Relaxed crystal structures

CdSO4 (Cmcm), relaxed in r2SCAN:
{"group": "Cmcm", "cell": {"a": 5.346, "b": 8.224, "c": 7.178}, "sites": [["Cd", "4a", 0, 0, 0], ["S", "4c", 0, 0.36, 0.25], ["O", "8f", 0, 0.2644, 0.0784], ["O", "8g", 0.2274, 0.4673, 0.25]]}

SrCdSiS4 (Ama2), relaxed in r2SCAN:
{"group": "Ama2", "cell": {"a": 10.364, "b": 10.203, "c": 6.401}, "sites": [["Sr", "4a", 0, 0, 0], ["Cd", "4b", 0.25, 0.1672, 0.4425], ["Si", "4b", 0.25, 0.282, 0.9896], ["S", "8c", 0.0845, 0.2745, 0.189], ["S", "4b", 0.25, 0.1025, 0.8133], ["S", "4b", 0.25, 0.4335, 0.7646]]}

SrCdGeS4 (Ama2), relaxed in r2SCAN:
{"group": "Ama2", "cell": {"a": 10.427, "b": 10.3, "c": 6.471}, "sites": [["Sr", "4a", 0, 0, 0], ["Cd", "4b", 0.25, 0.1662, 0.4453], ["Ge", "4b", 0.25, 0.2825, 0.9908], ["S", "8c", 0.0807, 0.2704, 0.2006], ["S", "4b", 0.25, 0.0967, 0.8101], ["S", "4b", 0.25, 0.4371, 0.7577]]}

BaCdSiS4 (Ama2), relaxed in r2SCAN:
{"group": "Ama2", "cell": {"a": 10.875, "b": 10.507, "c": 6.441}, "sites": [["Ba", "4a", 0, 0, 0], ["Cd", "4b", 0.25, 0.1659, 0.4347], ["Si", "4b", 0.25, 0.2844, 0.9878], ["S", "8c", 0.0927, 0.2749, 0.1871], ["S", "4b", 0.25, 0.1123, 0.807], ["S", "4b", 0.25, 0.4357, 0.7718]]}

BaCdGeS4 (Ama2), relaxed in PBEsol:
{"group": "Ama2", "cell": {"a": 10.78, "b": 10.482, "c": 6.434}, "sites": [["Ba", "4a", 0, 0, 0], ["Cd", "4b", 0.25, 0.1631, 0.4357], ["Ge", "4b", 0.25, 0.2837, 0.9878], ["S", "8c", 0.0864, 0.2699, 0.2006], ["S", "4b", 0.25, 0.102, 0.8025], ["S", "4b", 0.25, 0.4387, 0.7575]]}

CdGa2S4 (I-4), relaxed in PBEsol:
{"group": "I-4", "cell": {"a": 5.52, "c": 10.193}, "sites": [["Cd", "2a", 0, 0, 0], ["Ga", "2b", 0, 0, 0.5], ["Ga", "2c", 0, 0.5, 0.25], ["S", "8g", 0.2709, 0.2659, 0.1373]]}

CdAl2S4 (I-4), relaxed in PBEsol:
{"group": "I-4", "cell": {"a": 5.524, "c": 10.142}, "sites": [["Cd", "2a", 0, 0, 0], ["Al", "2b", 0, 0, 0.5], ["Al", "2c", 0, 0.5, 0.25], ["S", "8g", 0.2682, 0.272, 0.1361]]}

CdAl2Se2S2 (C2), relaxed in PBEsol:
{"group": "I2", "cell": {"a": 5.591, "b": 10.417, "c": 5.687, "beta": 91.49}, "sites": [["Cd", "2a", 0, 0, 0], ["Al", "2a", 0, 0.5007, 0], ["Al", "2b", 0, 0.2417, 0.5], ["S", "4c", 0.2629, 0.1322, 0.2776], ["Se", "4c", 0.2554, 0.8573, 0.7207]]}

CdZnSiS4 (I-4), relaxed in PBEsol:
{"group": "I-4", "cell": {"a": 5.363, "c": 10.202}, "sites": [["Cd", "2a", 0, 0, 0], ["Si", "2b", 0, 0, 0.5], ["Zn", "2c", 0, 0.5, 0.25], ["S", "8g", 0.2924, 0.2694, 0.1323]]}
